Relaxed surfaces of IrPt15Ti16Ge16 (I-43m)

Miller indices refer to the conventional cell with roughly a = 11.9 Å. A slab's termination, or an adsorbate's site, needn't be the most stable one. Unless it was free, the lattice is the bulk crystal's, which may come from another functional.

A (210) slab (64 Ge, 4 Ir, 60 Pt and 64 Ti atoms), relaxed in r2SCAN with the first 72 atoms held:
192
Lattice="11.8931 0 0 0 26.5937 0 0 0 24.7" pbc="T T F"
Ge 4.476 4.633 10.687
Ti 7.417 4.633 10.687
Ti 1.489 4.655 10.68
Ge 10.401 4.653 10.681
Ge 1.471 11.295 10.659
Ti 4.457 11.303 10.682
Ge 7.439 11.302 10.679
Ti 10.422 11.295 10.659
Ti 1.488 17.953 10.681
Ge 4.461 17.952 10.675
Ti 7.434 17.953 10.679
Ge 10.407 17.955 10.684
Ge 1.486 24.596 10.685
Ti 4.459 24.601 10.683
Ge 7.432 24.604 10.682
Ti 10.405 24.599 10.683
Pt 0 2.659 11.345
Ir 5.947 2.659 11.345
Pt 2.975 9.313 11.349
Pt 8.918 9.302 11.344
Pt 0 15.956 11.345
Pt 5.947 15.956 11.345
Pt 2.975 22.6 11.341
Pt 8.918 22.611 11.347
Ti 1.489 0.663 12.011
Ge 4.476 0.686 12.003
Ti 7.417 0.686 12.003
Ge 10.401 0.666 12.01
Ge 1.486 7.317 12.006
Ti 4.459 7.312 12.008
Ge 7.432 7.308 12.009
Ti 10.405 7.313 12.007
Ti 1.488 13.959 12.01
Ge 4.461 13.96 12.015
Ti 7.434 13.96 12.012
Ge 10.407 13.957 12.007
Ge 1.471 20.617 12.031
Ti 4.457 20.61 12.009
Ge 7.439 20.611 12.011
Ti 10.422 20.617 12.031
Pt 2.972 5.323 12.67
Pt 8.921 5.317 12.681
Pt 0.006 11.968 12.677
Pt 5.953 11.967 12.673
Pt 2.975 18.617 12.669
Pt 8.918 18.612 12.68
Pt 5.94 25.262 12.676
Pt 11.887 25.266 12.674
Ge 1.492 3.324 13.339
Ti 4.476 3.317 13.319
Ge 7.417 3.317 13.319
Ti 10.404 3.325 13.341
Ti 1.488 9.975 13.338
Ge 4.461 9.977 13.343
Ti 7.434 9.975 13.34
Ge 10.407 9.974 13.335
Ge 1.486 16.626 13.341
Ti 4.459 16.621 13.342
Ge 7.432 16.618 13.344
Ti 10.405 16.623 13.342
Ti 1.471 23.248 13.347
Ge 10.422 23.248 13.347
Ge 4.455 23.268 13.34
Ti 7.436 23.271 13.339
Pt 2.972 1.323 14.003
Pt 8.921 1.335 14.009
Pt 0 7.978 14.005
Pt 5.947 7.978 14.005
Pt 2.972 14.633 14.006
Pt 8.921 14.622 14.001
Ir 0 21.275 14.005
Pt 5.947 21.275 14.005
Pt 5.865 1.213 7.52
Pt 11.798 1.213 7.524
Pt 2.858 7.849 7.521
Pt 8.83 7.872 7.524
Pt 5.829 14.481 7.52
Pt 11.808 14.532 7.521
Pt 2.872 21.149 7.522
Pt 8.821 21.153 7.524
Ge 1.311 5.877 7.874
Ge 7.286 5.887 7.892
Ge 4.276 12.507 7.884
Ge 10.275 12.528 7.887
Ge 1.322 19.171 7.876
Ge 7.27 19.173 7.88
Ge 4.313 25.833 7.894
Ge 10.25 25.824 7.878
Ti 10.454 6.037 8.099
Ti 4.505 6.063 8.105
Ti 1.482 12.661 8.134
Ti 7.484 12.7 8.1
Ti 4.507 19.348 8.101
Ti 10.456 19.347 8.105
Ti 1.535 26.003 8.104
Ti 7.492 25.997 8.101
Pt 8.944 4.04 8.759
Pt 2.996 4.06 8.765
Pt 5.972 10.696 8.768
Ir 11.868 10.697 8.787
Pt 2.998 17.344 8.762
Pt 8.947 17.346 8.766
Pt 0.028 23.996 8.765
Pt 5.975 23.997 8.763
Ge 1.513 2.075 9.291
Ge 7.438 2.076 9.331
Ge 4.469 8.726 9.282
Ge 10.433 8.711 9.293
Ge 1.514 15.369 9.299
Ge 7.446 15.371 9.276
Ge 4.483 22.02 9.283
Ge 10.429 22.017 9.292
Ti 4.468 1.982 9.411
Ti 10.39 1.965 9.386
Ti 1.449 8.639 9.384
Ti 7.415 8.617 9.392
Ti 4.445 15.26 9.386
Ti 10.389 15.267 9.388
Ti 1.473 21.908 9.391
Ti 7.421 21.914 9.39
Pt 8.895 0.002 10.044
Pt 11.86 6.646 10.048
Pt 5.911 6.657 10.047
Pt 8.889 13.307 10.041
Pt 5.919 19.95 10.048
Pt 11.87 19.946 10.048
Pt 2.945 0.002 10.052
Pt 2.942 13.3 10.055
Ge 7.472 25.941 14.646
Ti 1.495 5.985 14.675
Ge 4.496 5.983 14.682
Ti 7.437 5.998 14.688
Ge 10.446 5.994 14.657
Ge 1.528 12.632 14.688
Ge 7.452 12.649 14.677
Ti 10.405 12.627 14.674
Ti 4.5 12.664 14.722
Ti 1.478 19.309 14.681
Ge 4.499 19.284 14.653
Ti 7.436 19.283 14.68
Ge 10.453 19.311 14.68
Ge 1.524 25.922 14.682
Ti 4.465 25.937 14.686
Ti 10.414 25.936 14.676
Pt 8.898 23.927 15.248
Pt 5.935 3.971 15.342
Pt 11.873 3.975 15.257
Pt 8.895 10.617 15.251
Pt 5.92 17.262 15.254
Pt 11.869 17.271 15.339
Pt 2.967 23.911 15.347
Pt 2.959 10.611 15.35
Ti 1.562 2.086 16.011
Ti 10.492 8.733 16.027
Ti 7.484 15.343 16.013
Ti 1.563 15.364 16.037
Ge 1.484 21.84 16.035
Ti 10.496 22.019 15.98
Ge 4.459 1.908 16.061
Ge 10.392 1.975 16.092
Ti 7.541 2.063 16.052
Ge 1.46 8.577 16.074
Ge 7.43 8.598 16.092
Ti 4.564 8.714 16.058
Ge 4.475 15.233 16.107
Ge 10.361 15.235 16.078
Ge 7.414 21.932 16.081
Ti 4.561 21.995 16.06
Pt 8.999 6.621 16.548
Ir 5.977 13.225 16.528
Pt 0 26.564 16.549
Pt 2.976 6.598 16.563
Pt 11.876 13.263 16.56
Pt 3.061 19.885 16.561
Pt 8.893 19.915 16.55
Pt 6.033 26.547 16.558
Ti 4.01 4.269 17.028
Ti 0.991 10.938 17.005
Ti 9.908 17.586 17.014
Ti 1.01 24.2 17.008
Ge 7.679 4.511 17.149
Ge 4.698 11.151 17.148
Ge 1.74 17.783 17.147
Ge 4.716 24.442 17.148
Ti 10.274 4.376 17.166
Ti 7.321 11.036 17.166
Ti 4.354 17.649 17.176
Ti 7.319 24.322 17.168
Ge 1.443 4.536 17.299
Ge 10.314 11.208 17.32
Ge 7.343 17.842 17.323
Ge 10.356 24.49 17.292

A (411) slab (64 Ge, 4 Ir, 60 Pt and 64 Ti atoms), relaxed in r2SCAN with the first 72 atoms held:
192
Lattice="16.8193 0 0 -8.4097 17.8396 0 0 0 25.2219" pbc="T T F"
Ti 8.41 1.513 10.849
Ti 0 1.484 10.858
Ti 4.206 1.489 10.858
Ti 12.614 1.489 10.858
Ge -4.2 10.409 10.858
Ge 0 10.422 10.879
Ge 4.2 10.409 10.858
Ge 8.41 10.41 10.852
Pt -6.302 14.863 10.857
Pt -2.099 14.872 10.857
Pt 2.099 14.872 10.857
Pt 6.302 14.863 10.857
Ge 6.329 3.474 11.542
Ge 10.49 3.474 11.542
Ge 2.101 3.467 11.562
Ge 14.718 3.467 11.562
Pt 0 7.929 11.551
Pt 4.205 7.929 11.557
Pt 8.41 7.933 11.552
Pt 12.615 7.929 11.557
Ti -2.08 12.383 11.572
Ti 2.08 12.383 11.572
Ti 6.306 12.389 11.555
Ti 10.514 12.389 11.555
Ti 8.41 5.435 12.236
Pt 2.099 0.986 12.255
Pt 6.302 0.994 12.261
Pt 10.518 0.994 12.261
Pt 14.72 0.986 12.255
Ti 4.206 5.448 12.258
Ti 12.614 5.448 12.258
Ti 0 5.452 12.261
Ge 0 14.345 12.265
Ge -4.2 14.368 12.258
Ge 4.2 14.368 12.258
Ge 8.41 14.371 12.253
Ge -2.099 7.438 12.959
Ge 2.099 7.438 12.959
Ge 6.31 7.429 12.956
Ge 10.509 7.429 12.956
Pt -4.207 11.891 12.965
Ir 0 11.893 12.959
Pt 4.207 11.891 12.965
Pt 8.41 11.893 12.959
Ti -6.31 16.354 12.958
Ti -2.1 16.352 12.958
Ti 2.1 16.352 12.958
Ti 6.31 16.354 12.958
Ge 0 0.511 13.682
Ge 4.2 0.498 13.662
Ge 8.41 0.499 13.655
Ge 12.619 0.498 13.662
Pt -2.099 4.961 13.66
Pt 2.099 4.961 13.66
Pt 6.302 4.952 13.66
Pt 10.518 4.952 13.66
Ti -4.204 9.417 13.662
Ti 0 9.441 13.652
Ti 4.204 9.417 13.662
Ti 8.41 9.413 13.661
Ge -2.08 11.403 14.346
Ge 2.08 11.403 14.346
Ti 2.08 2.472 14.375
Ti 6.306 2.479 14.358
Ti 10.514 2.479 14.358
Ti 14.739 2.472 14.375
Ge 6.309 11.396 14.366
Ge 10.511 11.396 14.366
Pt -4.205 15.857 14.36
Pt 0 15.861 14.355
Pt 4.205 15.857 14.36
Pt 8.41 15.858 14.354
Ge -2.735 9.297 7.485
Ge 2.735 9.297 7.485
Ge 5.669 9.302 7.477
Ge 11.151 9.302 7.477
Pt 0 13.816 7.515
Ir 8.41 13.792 7.531
Pt -4.227 13.881 7.472
Pt 4.227 13.881 7.472
Ti 2.106 0.952 7.733
Ti 6.307 0.961 7.734
Ti 10.513 0.961 7.734
Ti 14.713 0.952 7.733
Ge 0 2.57 8.024
Ge 4.206 2.577 8.024
Ge 8.41 2.569 8.033
Ge 12.613 2.577 8.024
Ti -4.207 11.365 8.052
Ti 0 11.395 8.144
Ti 4.207 11.365 8.052
Pt -2.12 6.924 8.195
Pt 2.12 6.924 8.195
Pt 6.31 6.94 8.194
Pt 10.509 6.94 8.194
Ti 8.41 11.485 8.151
Ti 2.091 4.285 8.732
Ti 14.728 4.285 8.732
Ge -6.307 13.404 8.701
Ge -2.131 13.399 8.691
Ge 2.131 13.399 8.691
Ge 6.307 13.404 8.701
Pt 4.202 0.001 8.765
Pt 12.617 0.001 8.765
Ti 6.349 4.288 8.751
Ti 10.47 4.288 8.751
Pt 0 17.835 8.754
Pt 8.41 17.836 8.752
Ge 0 6.385 9.36
Ge 4.215 6.407 9.396
Ge 8.41 6.353 9.384
Ge 12.605 6.407 9.396
Ti -4.204 15.396 9.443
Ti 4.204 15.396 9.443
Ti 8.41 15.352 9.412
Pt -2.074 10.91 9.466
Pt 2.074 10.91 9.466
Pt 6.322 10.919 9.471
Pt 10.497 10.919 9.471
Ti 0 15.391 9.454
Ti -2.093 8.414 10.15
Ti 2.093 8.414 10.15
Ti 6.317 8.415 10.147
Ti 10.502 8.415 10.147
Ge -6.314 17.321 10.147
Ge -2.099 17.33 10.15
Ge 2.099 17.33 10.15
Ge 6.314 17.321 10.147
Pt 0 3.965 10.202
Pt 4.202 3.978 10.192
Ir 8.41 3.958 10.19
Pt 12.617 3.978 10.192
Ge 0 4.44 15.016
Ge 4.199 4.461 15.011
Ge 8.41 4.471 15.007
Ge 12.62 4.461 15.011
Pt -2.111 8.945 15.053
Pt 2.111 8.945 15.053
Pt 6.308 8.939 15.051
Pt 10.512 8.939 15.051
Ti -4.202 13.41 15.082
Ti 0 13.398 15.055
Ti 4.202 13.41 15.082
Ti 8.41 13.413 15.083
Ir 0 2.036 15.749
Pt 4.207 2.024 15.737
Pt 8.41 2.03 15.734
Pt 12.612 2.024 15.737
Ti -2.097 6.489 15.756
Ti 2.097 6.489 15.756
Ti 6.302 6.485 15.762
Ti 10.518 6.485 15.762
Ge -6.31 15.269 15.864
Ge -2.099 15.274 15.875
Ge 2.099 15.274 15.875
Ge 6.31 15.269 15.864
Pt -2.108 12.758 16.434
Pt 2.108 12.758 16.434
Pt 6.308 12.757 16.432
Pt 10.511 12.757 16.432
Ti -4.205 17.382 16.383
Ti 0 17.384 16.378
Ti 4.205 17.382 16.383
Ti 8.41 17.435 16.388
Ge 4.207 8.437 16.587
Ge 8.41 8.443 16.584
Ge 12.613 8.437 16.587
Ge 0 8.458 16.58
Pt 0 5.913 17.014
Pt 4.193 5.891 17.018
Pt 8.41 5.901 17.015
Pt 12.627 5.891 17.018
Ti -2.104 10.229 17.239
Ti 2.104 10.229 17.239
Ti 6.306 10.228 17.241
Ti 10.513 10.228 17.241
Ge 2.085 1.737 17.36
Ge 14.734 1.737 17.36
Ge 6.304 1.779 17.411
Ge 10.516 1.779 17.411
Ge -4.205 11.906 17.498
Ge 0 11.907 17.485
Ge 4.205 11.906 17.498
Ge 8.41 11.904 17.503
Pt -6.296 17.083 17.639
Pt -2.101 17.13 17.635
Pt 2.101 17.13 17.635
Pt 6.296 17.083 17.639
Ti 0 3.46 17.71
Ti 4.167 3.463 17.733
Ti 8.41 3.477 17.73
Ti 12.652 3.463 17.733

A (411) slab (64 Ge, 4 Ir, 60 Pt and 64 Ti atoms), relaxed in r2SCAN with the first 72 atoms held:
192
Lattice="16.8193 0 0 -8.4097 17.8396 0 0 0 25.2254" pbc="T T F"
Ge -2.08 5.456 10.847
Ge 2.08 5.456 10.847
Ge 6.309 5.449 10.866
Ge 10.511 5.449 10.866
Pt -4.205 9.911 10.861
Pt 0 9.915 10.856
Pt 4.205 9.911 10.861
Pt 8.41 9.911 10.855
Ti -6.329 14.366 10.876
Ti -2.104 14.372 10.859
Ti 2.104 14.372 10.859
Ti 6.329 14.366 10.876
Ti 0 7.417 11.54
Pt 2.108 2.976 11.565
Pt 6.311 2.969 11.559
Pt 10.509 2.969 11.559
Pt 14.711 2.976 11.565
Ti 4.204 7.43 11.562
Ti 8.41 7.434 11.565
Ti 12.615 7.43 11.562
Ge -4.209 16.35 11.562
Ge 4.209 16.35 11.562
Ge 8.41 16.327 11.57
Ge 0 16.353 11.557
Ti 2.1 0.495 12.262
Ti 6.31 0.497 12.262
Ti 10.51 0.497 12.262
Ti 14.719 0.495 12.262
Ge -2.099 9.411 12.261
Ge 2.099 9.411 12.261
Ge 6.31 9.42 12.264
Ge 10.509 9.42 12.264
Pt -4.203 13.873 12.269
Pt 0 13.875 12.263
Pt 4.203 13.873 12.269
Ir 8.41 13.875 12.263
Ge 0 2.481 12.959
Ge 4.209 2.48 12.966
Ge 8.41 2.493 12.986
Ge 12.61 2.48 12.966
Pt -2.108 6.934 12.964
Pt 2.108 6.934 12.964
Pt 6.311 6.943 12.964
Pt 10.509 6.943 12.964
Ti -4.206 11.4 12.966
Ti 0 11.395 12.966
Ti 4.206 11.4 12.966
Ti 8.41 11.424 12.956
Ge 6.329 13.385 13.65
Ge 10.49 13.385 13.65
Pt 0 0.004 13.659
Pt 4.205 0 13.665
Pt 8.41 0 13.658
Pt 12.615 0 13.665
Ti -2.104 4.461 13.662
Ti 2.104 4.461 13.662
Ti 6.329 4.455 13.679
Ti 10.49 4.455 13.679
Ge -2.101 13.378 13.67
Ge 2.101 13.378 13.67
Ti 8.41 15.346 14.343
Ge 0 6.443 14.36
Ge 4.209 6.439 14.365
Ge 8.41 6.416 14.373
Ge 12.61 6.439 14.365
Pt -2.099 10.897 14.362
Pt 2.099 10.897 14.362
Pt 6.302 10.905 14.368
Pt 10.518 10.905 14.368
Ti -4.206 15.359 14.366
Ti 0 15.363 14.368
Ti 4.206 15.359 14.366
Ge 0 4.548 7.429
Ge 4.979 4.252 7.515
Ge 11.84 4.252 7.515
Ge 8.41 4.447 7.452
Pt -2.114 8.847 7.507
Pt 2.114 8.847 7.507
Pt 6.295 8.899 7.492
Pt 10.524 8.899 7.492
Ti -4.21 13.84 7.742
Ti 0 13.84 7.74
Ti 4.21 13.84 7.742
Ti 8.41 13.843 7.749
Ge -6.312 15.463 8.028
Ge -2.104 15.458 8.023
Ge 2.104 15.458 8.023
Ge 6.312 15.463 8.028
Ti -1.98 6.356 8.13
Ti 1.98 6.356 8.13
Ti 6.366 6.396 8.057
Ti 10.453 6.396 8.057
Pt 4.265 1.942 8.198
Pt 12.555 1.942 8.198
Pt 0 2.049 8.181
Pt 8.41 1.971 8.198
Ge 0 8.436 8.717
Ge 4.213 8.388 8.708
Ge 12.607 8.388 8.708
Ge 8.41 8.458 8.69
Ti -4.213 17.163 8.741
Ti 0 17.152 8.726
Ti 4.213 17.163 8.741
Ti 8.41 17.179 8.736
Pt -2.104 12.882 8.764
Pt 2.104 12.882 8.764
Pt 6.309 12.881 8.765
Pt 10.51 12.881 8.765
Ge 2.107 1.454 9.345
Ge 14.712 1.454 9.345
Ge 6.341 1.433 9.413
Ge 10.479 1.433 9.413
Pt 4.214 5.899 9.424
Pt 12.605 5.899 9.424
Ti -2.108 10.429 9.439
Ti 2.108 10.429 9.439
Ti 6.308 10.44 9.447
Ti 10.511 10.44 9.447
Ir 0 6.008 9.529
Pt 8.41 6 9.535
Ti 4.187 3.435 10.147
Ti 12.632 3.435 10.147
Ti 0 3.503 10.139
Ti 8.41 3.48 10.154
Ge -4.207 12.371 10.156
Ge 0 12.369 10.153
Ge 4.207 12.371 10.156
Ge 8.41 12.387 10.186
Pt -2.103 16.848 10.201
Pt 2.103 16.848 10.201
Pt -6.316 16.87 10.199
Pt 6.316 16.87 10.199
Ge -6.311 17.35 15.018
Ge 6.311 17.35 15.018
Ge -2.101 17.353 15.016
Ge 2.101 17.353 15.016
Pt 0 3.989 15.055
Pt 4.201 3.984 15.061
Ir 8.41 3.991 15.072
Pt 12.619 3.984 15.061
Ti -2.103 8.456 15.081
Ti 2.103 8.456 15.081
Ti 6.311 8.462 15.081
Ti 10.508 8.462 15.081
Pt -6.299 14.91 15.74
Pt -2.092 14.919 15.739
Pt 2.092 14.919 15.739
Pt 6.299 14.91 15.74
Ti 0 1.536 15.763
Ti 4.207 1.532 15.769
Ti 12.612 1.532 15.769
Ti 8.41 1.557 15.757
Ge -4.192 10.331 15.881
Ge 0 10.31 15.867
Ge 4.192 10.331 15.881
Ge 8.41 10.333 15.874
Pt 0 7.8 16.434
Pt 4.203 7.812 16.433
Pt 8.41 7.819 16.438
Pt 12.616 7.812 16.433
Ti -2.01 12.429 16.405
Ti 2.01 12.429 16.405
Ti 6.288 12.427 16.386
Ti 10.531 12.427 16.386
Ge 2.101 3.489 16.591
Ge 6.319 3.472 16.563
Ge 10.5 3.472 16.563
Ge 14.718 3.489 16.591
Pt 2.1 0.945 17.023
Pt 6.305 0.934 17.026
Pt 10.514 0.934 17.026
Pt 14.719 0.945 17.023
Ti 0 5.269 17.244
Ti 4.225 5.27 17.243
Ti 8.41 5.251 17.206
Ti 12.594 5.27 17.243
Ge 0 14.559 17.378
Ge -4.193 14.668 17.41
Ge 4.193 14.668 17.41
Ge 8.41 14.67 17.405
Ge -2.109 6.939 17.493
Ge 2.109 6.939 17.493
Ge 6.307 6.958 17.479
Ge 10.512 6.958 17.479
Ir 0 12.08 17.64
Pt -4.177 12.185 17.635
Pt 4.177 12.185 17.635
Pt 8.41 12.189 17.632
Ti -2.055 16.344 17.741
Ti 2.055 16.344 17.741
Ti -6.305 16.359 17.736
Ti 6.305 16.359 17.736

A (110) slab (32 Ge, 2 Ir, 30 Pt and 32 Ti atoms), relaxed in r2SCAN with the first 48 atoms held:
96
Lattice="10.2997 0 0 -3.4332 9.7107 0 0 0 29.4391" pbc="T T F"
Pt 0.004 0.005 11.553
Ti 2.574 0.002 11.556
Ti -0.856 2.427 11.556
Ge 4.29 2.43 11.55
Pt 6.866 2.428 11.555
Ge 0.861 4.854 11.55
Pt 3.437 4.86 11.557
Ti 6.007 4.858 11.554
Pt 0 7.283 11.555
Ti 2.578 7.282 11.554
Ge 7.723 7.286 11.559
Ge 4.295 9.71 11.559
Ge 0.849 1.201 13.679
Pt 3.431 1.217 13.652
Ti 6.008 1.212 13.66
Pt 0.004 3.641 13.652
Ti 2.574 3.64 13.656
Ge 7.728 3.638 13.66
Ti -0.86 6.069 13.66
Ge 4.295 6.074 13.659
Pt 6.87 6.065 13.661
Ge 0.854 8.499 13.66
Pt 3.428 8.499 13.661
Ti 6.017 8.51 13.679
Ir 0 0 15.76
Ti 2.548 0 15.76
Ge 7.752 0 15.76
Ti -0.849 2.402 15.76
Ge 4.287 2.424 15.76
Pt 6.861 2.424 15.76
Ge 0.856 4.85 15.76
Pt 3.433 4.855 15.76
Ti 6.011 4.856 15.76
Ge -2.584 7.309 15.76
Pt -0.002 7.277 15.76
Ti 2.575 7.286 15.76
Ge 0.849 1.201 17.84
Ti 6.017 8.51 17.84
Pt 3.431 1.217 17.868
Ti 6.008 1.212 17.86
Pt 0.004 3.641 17.868
Ti 2.574 3.64 17.864
Ge 7.728 3.638 17.859
Ti -0.86 6.069 17.86
Ge 4.295 6.074 17.861
Pt 6.87 6.065 17.859
Ge 0.854 8.499 17.859
Pt 3.428 8.499 17.859
Ge 7.751 0.014 7.312
Ge 4.336 2.476 7.31
Ge 0.889 4.913 7.31
Ge -2.57 7.312 7.312
Ti 2.588 0.026 7.392
Ti -0.838 2.449 7.392
Ti 5.984 4.883 7.4
Ti 2.609 7.27 7.4
Pt 0.029 0.041 7.477
Pt 6.892 2.453 7.468
Ir 3.42 4.836 7.469
Pt 0.015 7.315 7.468
Pt 3.428 1.196 9.445
Ti 6.007 1.202 9.432
Pt -0.015 3.631 9.445
Ti 2.591 3.664 9.412
Ti -0.869 6.064 9.432
Ge 4.282 6.056 9.446
Ti 5.999 8.483 9.436
Ge 0.879 1.243 9.477
Ge 7.737 3.66 9.472
Pt 6.847 6.05 9.457
Ge 0.872 8.515 9.472
Pt 3.422 8.472 9.457
Ge 7.74 0.015 19.94
Ge 4.306 2.447 19.944
Ge 0.872 4.875 19.944
Ge -2.565 7.303 19.94
Pt 6.854 2.408 19.962
Ti 9.441 2.421 19.988
Pt 3.421 4.838 19.96
Ti 6.006 4.851 19.988
Pt -0.014 7.265 19.962
Ti 2.572 7.28 19.988
Ti -0.864 9.708 19.988
Pt 6.856 9.695 19.968
Pt 6.89 6.102 21.949
Pt 3.456 8.53 21.949
Pt 3.46 1.25 21.951
Ti 6.036 1.252 22.025
Pt 0.025 3.679 21.951
Ti 2.606 3.685 22.027
Ti -0.832 6.108 22.025
Ti 6.03 8.528 22.022
Ge 0.871 1.232 22.116
Ge 7.731 3.648 22.121
Ge 4.293 6.072 22.127
Ge 0.863 8.505 22.121

A (321) slab (64 Ge, 4 Ir, 60 Pt and 64 Ti atoms), relaxed in r2SCAN with the first 84 atoms held:
192
Lattice="10.2997 0 0 -3.4332 25.692 0 0 0 28.9901" pbc="T T F"
Pt 0.004 2.748 12.099
Ti 2.574 2.752 12.099
Ge 7.728 2.756 12.098
Ti -0.856 9.175 12.1
Ge 4.29 9.18 12.104
Pt 6.866 9.176 12.101
Ge 0.861 15.597 12.105
Pt 3.437 15.596 12.096
Ti 6.007 15.596 12.1
Ge -2.548 22.022 12.101
Ir 0 22.022 12.101
Ti 2.548 22.022 12.101
Ge 0.861 0.455 12.894
Pt 3.437 0.46 12.901
Ti 6.007 0.457 12.898
Pt 0.004 6.887 12.896
Ti 2.574 6.884 12.894
Ge 7.728 6.879 12.892
Ti -0.858 13.304 12.899
Ge 4.282 13.3 12.921
Pt 6.865 13.306 12.89
Pt 3.431 19.722 12.898
Ti 6.008 19.73 12.895
Ge 0.849 19.752 12.887
Ge 0.856 4.589 13.685
Pt 3.433 4.588 13.69
Ti 6.011 4.588 13.691
Pt -0.005 11.014 13.693
Ti 2.584 11.03 13.707
Ge 7.721 11.014 13.693
Ti -0.856 17.435 13.69
Ge 4.29 17.429 13.692
Pt 6.866 17.434 13.69
Ge 0.849 23.837 13.674
Pt 3.431 23.862 13.694
Ti 6.008 23.855 13.688
Ge 4.295 2.294 14.49
Pt 6.87 2.298 14.481
Ti 9.44 2.296 14.485
Ge 0.861 8.721 14.485
Pt 3.437 8.714 14.49
Ti 6.007 8.717 14.487
Pt -0.005 15.136 14.486
Ti 2.584 15.116 14.493
Ge 7.721 15.137 14.486
Ti -0.849 21.568 14.46
Ge 4.287 21.564 14.481
Pt 6.861 21.564 14.481
Pt 0 0 15.28
Ti 2.578 -0.001 15.279
Ge 7.723 0.004 15.283
Ge 4.295 6.421 15.284
Pt 6.87 6.42 15.275
Ti 9.44 6.421 15.279
Ge 0.886 12.846 15.28
Ir 3.433 12.846 15.28
Ti 5.981 12.846 15.28
Ge -2.572 19.273 15.277
Pt 0.004 19.264 15.278
Ti 2.574 19.268 15.277
Pt -0.002 4.13 16.068
Ti 2.575 4.129 16.077
Ge 7.716 4.124 16.099
Pt 6.865 10.546 16.076
Ti -0.858 10.555 16.073
Ge 4.282 10.576 16.066
Ge 0.861 16.971 16.072
Pt 3.437 16.976 16.08
Ti 6.007 16.974 16.076
Ge -2.572 23.396 16.07
Pt 0.004 23.404 16.075
Ti 2.574 23.4 16.073
Ge 0.854 1.838 16.871
Pt 3.428 1.838 16.871
Ti 6.017 1.855 16.886
Pt 0 8.258 16.869
Ti 2.578 8.259 16.869
Ge 7.723 8.253 16.871
Ti -0.858 14.679 16.867
Ge 4.282 14.662 16.852
Pt 6.865 14.686 16.873
Ge 0.856 21.105 16.864
Pt 3.433 21.104 16.869
Ti 6.011 21.104 16.87
Ti 8.884 3.531 7.944
Ge 7.528 1.319 8.121
Pt -0.103 1.341 8.294
Ti 2.439 1.279 8.311
Ti 8.926 7.676 8.691
Ge -2.601 24.65 8.849
Ge 7.505 5.505 8.896
Ir -0.136 5.466 9.041
Ti 2.601 24.834 8.962
Ti 2.449 5.474 9.055
Pt 0.022 24.823 9.051
Ti 5.524 18.256 9.475
Ti 6.031 3.227 9.618
Ge 0.845 3.232 9.666
Pt 3.413 3.195 9.663
Ge 7.635 9.656 9.712
Ge 4.174 16.042 9.675
Ti 6.12 22.522 9.729
Pt -0.006 9.537 9.829
Ge 0.953 22.594 9.782
Pt 3.507 22.569 9.811
Ti 2.568 9.638 9.9
Ti -0.915 15.994 9.882
Pt 6.83 16.058 9.86
Ti 6.053 7.371 10.419
Ge 4.295 0.967 10.513
Ge 0.883 7.297 10.455
Pt 3.453 7.351 10.476
Ge 7.786 13.73 10.459
Ti 2.68 13.782 10.528
Ge 4.229 20.227 10.469
Pt 6.878 20.212 10.517
Pt 6.827 0.914 10.575
Ti 9.419 0.902 10.554
Pt 0.074 13.807 10.622
Ti -0.834 20.232 10.566
Ge 4.275 5.047 11.247
Ge 0.882 11.495 11.215
Ti 6.06 11.486 11.229
Ti 2.644 17.91 11.221
Pt 6.822 5.039 11.339
Ti 9.406 5.041 11.327
Pt 3.508 11.492 11.279
Pt 0.022 17.893 11.272
Ge 7.757 17.938 11.262
Ti -0.867 24.282 11.328
Ge 4.311 24.341 11.324
Pt 6.849 24.297 11.343
Pt 0.001 12.373 17.636
Ge 7.752 12.416 17.617
Ge 4.381 18.815 17.605
Pt 6.905 18.805 17.649
Ge 0.876 25.247 17.641
Ti 6.017 5.936 17.683
Ge 0.857 5.969 17.657
Pt 3.423 5.957 17.665
Ti 2.599 12.411 17.654
Ti -0.854 18.758 17.713
Pt 3.444 25.234 17.663
Ti 6.032 25.232 17.667
Ge 4.343 3.697 18.428
Ge 0.9 10.122 18.395
Pt 3.451 10.085 18.426
Ge 4.398 22.956 18.403
Ir 6.874 3.655 18.473
Ti 9.451 3.697 18.472
Ti 6.007 10.13 18.497
Pt 0.012 16.487 18.451
Ti 2.545 16.46 18.454
Ge 7.731 16.512 18.489
Ti -0.834 22.994 18.531
Pt 6.925 22.962 18.459
Ge -2.404 20.711 18.958
Ge 7.813 1.411 19.137
Pt 0.039 1.403 19.183
Ge 4.408 7.806 19.153
Pt 3.449 14.198 19.175
Ti 6.027 14.264 19.192
Ti 2.622 20.648 19.236
Pt 0.088 20.658 19.225
Ti 2.597 1.408 19.282
Ti -0.829 7.788 19.322
Pt 6.922 7.816 19.253
Ge 0.853 14.199 19.333
Pt 3.418 18.361 19.84
Pt 6.916 11.978 19.912
Ge 0.937 18.363 19.897
Ge 7.786 5.524 19.954
Ti -0.749 12.044 19.979
Pt 0.087 24.822 20.028
Pt 0.049 5.515 20.058
Ti 2.571 5.482 20.058
Ge -2.519 24.786 20.111
Ti 2.634 24.82 20.075
Ge 4.308 11.954 20.153
Ge 7.947 9.785 20.551
Pt 3.441 22.523 20.65
Pt 3.497 3.237 20.749
Pt 0.148 9.682 20.705
Ti 2.723 9.755 20.743
Ge 0.958 22.535 20.705
Ti 6.123 3.229 20.762
Ge 0.89 3.201 20.942
Ge 4.572 1.048 21.381
Pt 3.495 7.408 21.398
Ti 9.768 0.948 21.468
Pt 7.147 0.953 21.457
Ge 1.033 7.455 21.486
